Relaxed structures from a DFT study of the Pt adatom on Pt-terminated I4/mmm Pt2Si(101)

They can include metastable forms and reference structures, such as a clean host or a free molecule. Learned potentials proposed many of the starting structures, and made any amorphous part.

The clean face (6 Pt and 3 Si atoms), relaxed in r2SCAN with the first 3 atoms held:
9
Lattice="3.9438 0 0 1.9719 3.573 0 0 0 23" pbc="T T F"
Pt 1.972 3.111 6.5
Si 1.972 0.78 7.322
Pt 3.944 2.022 8.144
Pt 1.972 0.821 9.776
Si 3.944 2.024 10.589
Pt 1.972 3.22 11.43
Pt 3.944 1.997 13.017
Si 1.972 3.157 13.95
Pt 1.972 0.793 14.458

A slab (48 Pt and 24 Si atoms), relaxed in r2SCAN with the first 24 atoms held:
72
Lattice="7.8876 -7.146 0 7.8876 7.146 0 0 0 23" pbc="T T F"
Pt 5.916 -4.035 6.5
Pt 9.86 -4.035 6.5
Pt 3.944 -0.462 6.5
Pt 7.888 -0.462 6.5
Pt 11.831 -0.462 6.5
Pt 5.916 3.111 6.5
Pt 9.86 3.111 6.5
Pt 7.888 6.684 6.5
Si 3.944 -2.793 7.322
Si 7.888 -2.793 7.322
Si 11.831 -2.793 7.322
Si 1.972 0.78 7.322
Si 5.916 0.78 7.322
Si 9.86 0.78 7.322
Si 13.803 0.78 7.322
Si 7.888 4.353 7.322
Pt 7.888 -5.124 8.144
Pt 1.972 -1.551 8.144
Pt 5.916 -1.551 8.144
Pt 9.86 -1.551 8.144
Pt 13.803 -1.551 8.144
Pt 3.944 2.022 8.144
Pt 7.888 2.022 8.144
Pt 11.831 2.022 8.144
Pt 3.944 -2.755 9.778
Pt 7.888 -2.755 9.778
Pt 11.831 -2.755 9.778
Pt 1.972 0.818 9.778
Pt 5.916 0.818 9.778
Pt 9.86 0.818 9.778
Pt 13.803 0.818 9.778
Pt 7.888 4.391 9.778
Si 7.888 -5.127 10.592
Si 1.972 -1.554 10.592
Si 5.916 -1.553 10.592
Si 9.86 -1.554 10.592
Si 13.803 -1.554 10.592
Si 3.944 2.019 10.592
Si 7.888 2.02 10.592
Si 11.831 2.02 10.592
Pt 5.916 -3.932 11.434
Pt 9.86 -3.932 11.434
Pt 3.944 -0.359 11.434
Pt 7.888 -0.359 11.434
Pt 11.831 -0.359 11.434
Pt 5.916 3.214 11.434
Pt 9.86 3.214 11.434
Pt 7.888 6.787 11.434
Pt 7.888 -5.157 13.022
Pt 1.972 -1.584 13.022
Pt 5.916 -1.584 13.022
Pt 9.86 -1.584 13.022
Pt 13.803 -1.584 13.022
Pt 3.944 1.989 13.022
Pt 7.888 1.989 13.022
Pt 11.831 1.989 13.022
Si 5.916 -3.996 13.954
Si 9.86 -3.996 13.954
Si 3.944 -0.423 13.954
Si 7.888 -0.423 13.954
Si 11.831 -0.423 13.954
Si 5.916 3.15 13.954
Si 9.86 3.15 13.954
Si 7.888 6.723 13.954
Pt 3.944 -2.789 14.464
Pt 7.888 -2.789 14.464
Pt 11.831 -2.789 14.464
Pt 1.972 0.784 14.464
Pt 5.916 0.784 14.464
Pt 9.86 0.784 14.464
Pt 13.803 0.784 14.464
Pt 7.888 4.357 14.464

A slab (49 Pt and 24 Si atoms), relaxed in r2SCAN with the first 24 atoms held:
73
Lattice="7.8876 -7.146 0 7.8876 7.146 0 0 0 23" pbc="T T F"
Pt 5.916 -4.035 6.5
Pt 9.86 -4.035 6.5
Pt 3.944 -0.462 6.5
Pt 7.888 -0.462 6.5
Pt 11.831 -0.462 6.5
Pt 5.916 3.111 6.5
Pt 9.86 3.111 6.5
Pt 7.888 6.684 6.5
Si 3.944 -2.793 7.322
Si 7.888 -2.793 7.322
Si 11.831 -2.793 7.322
Si 1.972 0.78 7.322
Si 5.916 0.78 7.322
Si 9.86 0.78 7.322
Si 13.803 0.78 7.322
Si 7.888 4.353 7.322
Pt 7.888 -5.124 8.144
Pt 1.972 -1.551 8.144
Pt 5.916 -1.551 8.144
Pt 9.86 -1.551 8.144
Pt 13.803 -1.551 8.144
Pt 3.944 2.022 8.144
Pt 7.888 2.022 8.144
Pt 11.831 2.022 8.144
Pt 3.942 -2.759 9.775
Pt 7.883 -2.749 9.772
Pt 11.837 -2.749 9.772
Pt 1.972 0.805 9.779
Pt 5.917 0.819 9.779
Pt 9.86 0.833 9.783
Pt 13.802 0.819 9.779
Pt 7.89 4.387 9.775
Si 7.877 -5.138 10.584
Si 1.972 -1.556 10.599
Si 5.918 -1.557 10.6
Si 13.801 -1.556 10.6
Si 9.86 -1.535 10.579
Si 3.955 2.008 10.584
Si 7.888 2.027 10.6
Si 11.832 2.027 10.6
Pt 5.918 -3.928 11.434
Pt 9.86 -3.93 11.37
Pt 3.957 -0.373 11.438
Pt 7.887 -0.35 11.433
Pt 11.833 -0.35 11.433
Pt 5.914 3.218 11.434
Pt 7.874 6.773 11.439
Pt 9.86 3.233 11.452
Pt 7.906 -5.151 13.016
Pt 5.943 -1.595 13.04
Pt 9.86 -1.579 13.016
Pt 13.776 -1.595 13.04
Pt 1.972 -1.547 13.036
Pt 3.926 1.995 13.016
Pt 7.878 1.998 13.029
Pt 11.841 1.998 13.029
Si 9.86 -3.929 13.755
Si 5.942 -3.975 13.97
Si 3.934 -0.414 13.966
Si 7.881 -0.424 13.973
Si 11.839 -0.424 13.973
Si 5.89 3.171 13.97
Si 9.86 3.154 13.959
Si 7.898 6.732 13.966
Pt 3.945 -2.781 14.463
Pt 5.898 0.8 14.456
Pt 9.86 0.782 14.451
Pt 13.822 0.8 14.455
Pt 7.888 4.365 14.463
Pt 7.867 -2.752 14.601
Pt 11.853 -2.752 14.602
Pt 1.972 0.757 14.585
Pt 9.861 -4.045 15.967

A slab (49 Pt and 24 Si atoms), relaxed in r2SCAN with the first 24 atoms held:
73
Lattice="7.8876 -7.146 0 7.8876 7.146 0 0 0 23" pbc="T T F"
Pt 5.916 -4.035 6.5
Pt 9.86 -4.035 6.5
Pt 3.944 -0.462 6.5
Pt 7.888 -0.462 6.5
Pt 11.831 -0.462 6.5
Pt 5.916 3.111 6.5
Pt 9.86 3.111 6.5
Pt 7.888 6.684 6.5
Si 3.944 -2.793 7.322
Si 7.888 -2.793 7.322
Si 11.831 -2.793 7.322
Si 1.972 0.78 7.322
Si 5.916 0.78 7.322
Si 9.86 0.78 7.322
Si 13.803 0.78 7.322
Si 7.888 4.353 7.322
Pt 7.888 -5.124 8.144
Pt 1.972 -1.551 8.144
Pt 5.916 -1.551 8.144
Pt 9.86 -1.551 8.144
Pt 13.803 -1.551 8.144
Pt 3.944 2.022 8.144
Pt 7.888 2.022 8.144
Pt 11.831 2.022 8.144
Pt 3.944 -2.764 9.777
Pt 7.883 -2.749 9.777
Pt 11.832 -2.748 9.777
Pt 1.971 0.818 9.781
Pt 5.916 0.818 9.781
Pt 9.857 0.825 9.781
Pt 13.806 0.825 9.781
Pt 7.892 4.397 9.777
Si 7.89 -5.122 10.597
Si 1.973 -1.554 10.594
Si 5.915 -1.554 10.594
Si 9.859 -1.548 10.592
Si 13.804 -1.548 10.592
Si 3.944 2.025 10.565
Si 7.885 2.025 10.597
Si 11.831 2.025 10.596
Pt 5.923 -3.924 11.448
Pt 9.849 -3.914 11.429
Pt 3.944 -0.38 11.431
Pt 7.891 -0.354 11.438
Pt 11.831 -0.35 11.43
Pt 5.926 3.232 11.429
Pt 9.853 3.222 11.448
Pt 7.884 6.792 11.438
Pt 3.944 1.997 12.939
Pt 7.908 -5.161 13.036
Pt 1.959 -1.565 13.032
Pt 5.929 -1.565 13.032
Pt 9.876 -1.57 13.028
Pt 13.787 -1.57 13.028
Pt 7.867 1.985 13.036
Pt 11.831 1.993 13.026
Si 5.925 -3.989 13.958
Si 9.877 -3.976 13.953
Si 3.944 -0.443 13.95
Si 7.887 -0.41 13.969
Si 11.832 -0.399 13.959
Si 5.898 3.17 13.953
Si 9.85 3.157 13.958
Si 7.888 6.736 13.969
Pt 3.944 -2.788 14.46
Pt 7.901 -2.781 14.467
Pt 11.832 -2.758 14.548
Pt 1.997 0.794 14.523
Pt 5.89 0.794 14.523
Pt 9.854 0.798 14.473
Pt 13.809 0.798 14.473
Pt 7.875 4.365 14.467
Pt 3.943 2.059 15.794
